Relaxed structures from a DFT study of interstitial Fe inside the layer in free-standing monolayer 2H-MoSe2

They can include metastable forms and reference structures, such as a clean host or a free molecule. Learned potentials proposed many of the starting structures, and made any amorphous part.

A slab (FeMo36Se72, charge -2), relaxed in r2SCAN+rVV10:
109
Lattice="19.822 0 0 -9.911 17.1663 0 0 0 19" pbc="T T F"
Se 0.079 2.268 7.594
Se 7.987 15.964 7.594
Se 16.519 1.907 7.814
Se -1.652 4.972 7.789
Se 4.779 16.111 7.789
Se 3.343 1.882 7.932
Se 6.617 1.903 7.944
Se 9.899 1.9 7.925
Se 13.194 1.892 7.878
Se 4.966 4.774 7.945
Se 8.26 4.768 7.942
Se 11.562 4.769 7.919
Se 14.87 4.794 7.878
Se 1.685 4.856 7.913
Se 9.912 7.629 7.942
Se 13.215 7.644 7.926
Se -3.311 7.696 7.915
Se 0.01 7.709 7.917
Se 3.31 7.656 7.946
Se -4.952 10.507 7.94
Se -1.66 10.519 7.941
Se 1.636 10.5 7.946
Se 4.936 10.472 7.946
Se 8.259 10.479 7.945
Se 11.571 10.485 7.944
Se -0.029 13.344 7.941
Se 3.24 13.303 7.917
Se 6.549 13.279 7.913
Se 9.953 13.331 7.932
Se -1.665 16.201 7.94
Se 1.591 16.186 7.915
Se 6.607 7.63 7.955
Se -6.586 13.34 7.958
Se -3.306 13.353 7.953
Se -8.203 16.18 7.976
Se -4.935 16.2 7.958
Fe 18.56 0.729 8.536
Mo -1.603 3.104 9.395
Mo 6.421 17.002 9.395
Mo 1.681 2.903 9.511
Mo 14.875 2.856 9.495
Mo -3.291 5.773 9.538
Mo -0.019 5.801 9.546
Mo 4.878 14.283 9.546
Mo 8.237 14.259 9.511
Mo 3.266 17.131 9.538
Mo 11.568 2.849 9.56
Mo 4.968 2.862 9.595
Mo 8.268 2.86 9.595
Mo 6.615 5.721 9.604
Mo 9.919 5.717 9.59
Mo 13.228 5.724 9.56
Mo 3.318 5.755 9.593
Mo -4.959 8.601 9.588
Mo -1.653 8.619 9.589
Mo 1.652 8.607 9.604
Mo 4.952 8.585 9.613
Mo 8.264 8.577 9.604
Mo 11.568 8.576 9.595
Mo -6.595 11.432 9.606
Mo 3.283 11.432 9.604
Mo 6.586 11.415 9.593
Mo 9.917 11.433 9.595
Mo -3.304 11.451 9.61
Mo -0.013 11.452 9.609
Mo -8.224 14.275 9.624
Mo -4.938 14.295 9.622
Mo -1.658 14.303 9.61
Mo 1.621 14.288 9.589
Mo -6.564 17.151 9.624
Mo -3.287 17.162 9.606
Mo -0.017 17.161 9.588
Mo -9.775 17.088 9.685
Se 16.594 1.864 11.015
Se -0.013 1.976 11.115
Se 8.193 16.19 11.115
Se 3.28 1.932 11.226
Se 9.933 1.907 11.238
Se 13.259 1.895 11.177
Se 14.9 4.736 11.177
Se -1.654 4.824 11.213
Se 1.633 4.781 11.195
Se 11.591 4.752 11.222
Se -3.307 7.637 11.23
Se 13.226 7.611 11.239
Se -0.007 7.653 11.247
Se 3.28 13.346 11.247
Se 6.587 13.362 11.195
Se 9.878 13.36 11.226
Se 1.644 16.212 11.23
Se 4.907 16.187 11.213
Se 6.615 1.912 11.256
Se 4.953 4.77 11.253
Se 8.273 4.765 11.253
Se 3.297 7.637 11.267
Se 6.613 7.626 11.263
Se 9.921 7.619 11.253
Se -4.953 10.484 11.264
Se -1.658 10.497 11.267
Se 1.639 10.498 11.269
Se 4.946 10.492 11.267
Se 8.257 10.492 11.253
Se 11.563 10.482 11.256
Se -6.589 13.322 11.275
Se -3.296 13.348 11.277
Se -0.009 13.354 11.267
Se -4.921 16.212 11.275
Se -1.645 16.214 11.264
Se -8.108 16.125 11.406

A slab (FeMo36Se72, charge -2), relaxed in rev-vdW-DF2:
109
Lattice="19.8217 0 0 -9.9108 17.1661 0 0 0 19" pbc="T T F"
Se 0.085 2.278 7.575
Se 7.98 15.953 7.573
Se 16.513 1.911 7.804
Se -1.652 4.977 7.777
Se 4.775 16.109 7.776
Se 3.344 1.881 7.924
Se 6.617 1.902 7.939
Se 9.898 1.899 7.922
Se 13.192 1.892 7.872
Se 4.966 4.774 7.94
Se 8.26 4.768 7.939
Se 11.561 4.769 7.916
Se 14.869 4.796 7.873
Se 1.685 4.86 7.905
Se 9.912 7.628 7.939
Se 13.215 7.644 7.922
Se -3.311 7.697 7.91
Se 0.01 7.711 7.911
Se 3.31 7.657 7.942
Se -4.951 10.507 7.935
Se -1.659 10.519 7.936
Se 1.636 10.5 7.942
Se 4.935 10.471 7.941
Se 8.259 10.478 7.94
Se 11.572 10.484 7.939
Se -0.029 13.343 7.936
Se 3.238 13.301 7.91
Se 6.544 13.277 7.904
Se 9.955 13.33 7.923
Se -3.304 13.352 7.947
Se -1.664 16.2 7.935
Se 1.59 16.185 7.909
Se 6.606 7.63 7.952
Se -6.582 13.337 7.951
Se -8.192 16.173 7.952
Se -4.931 16.198 7.951
Fe 18.558 0.728 8.518
Mo -1.599 3.106 9.396
Mo 6.422 16.998 9.396
Mo 1.678 2.903 9.514
Mo 14.872 2.858 9.505
Mo -3.29 5.771 9.547
Mo 8.235 14.262 9.513
Mo 3.267 17.13 9.546
Mo 11.567 2.848 9.571
Mo 4.968 2.86 9.604
Mo 8.267 2.859 9.607
Mo 6.614 5.721 9.616
Mo 9.919 5.717 9.602
Mo 13.228 5.725 9.571
Mo -0.021 5.803 9.553
Mo 3.318 5.755 9.604
Mo -4.958 8.601 9.599
Mo -1.652 8.618 9.599
Mo 1.652 8.607 9.615
Mo 4.951 8.585 9.625
Mo 8.263 8.578 9.616
Mo 11.569 8.577 9.607
Mo -6.595 11.431 9.616
Mo 3.283 11.432 9.615
Mo 6.586 11.415 9.603
Mo 9.918 11.433 9.604
Mo -3.303 11.451 9.621
Mo -0.013 11.452 9.619
Mo -8.221 14.278 9.628
Mo -4.936 14.294 9.631
Mo -1.658 14.302 9.62
Mo 1.621 14.288 9.599
Mo 4.875 14.283 9.552
Mo -6.565 17.147 9.628
Mo -3.286 17.162 9.616
Mo -0.017 17.16 9.599
Mo -9.757 17.077 9.678
Se 16.599 1.861 11.029
Se -0.016 1.968 11.129
Se 8.198 16.195 11.129
Se 3.275 1.93 11.245
Se 13.26 1.893 11.203
Se 14.901 4.735 11.203
Se -1.653 4.818 11.236
Se 1.63 4.778 11.216
Se 11.592 4.752 11.248
Se 6.588 13.366 11.215
Se 9.877 13.365 11.244
Se 4.912 16.189 11.235
Se 6.613 1.911 11.282
Se 9.933 1.906 11.265
Se 4.951 4.768 11.278
Se 8.273 4.764 11.28
Se -3.306 7.635 11.255
Se 3.296 7.636 11.294
Se 6.612 7.626 11.29
Se 9.921 7.62 11.28
Se 13.226 7.611 11.265
Se -0.008 7.651 11.273
Se -4.952 10.484 11.29
Se -1.658 10.496 11.293
Se 1.639 10.498 11.296
Se 4.946 10.493 11.293
Se 8.258 10.494 11.278
Se 11.562 10.484 11.282
Se -6.59 13.324 11.298
Se -3.296 13.347 11.304
Se 3.281 13.347 11.272
Se -0.008 13.354 11.293
Se -4.923 16.211 11.298
Se -1.645 16.213 11.29
Se 1.646 16.212 11.255
Se -8.11 16.126 11.427
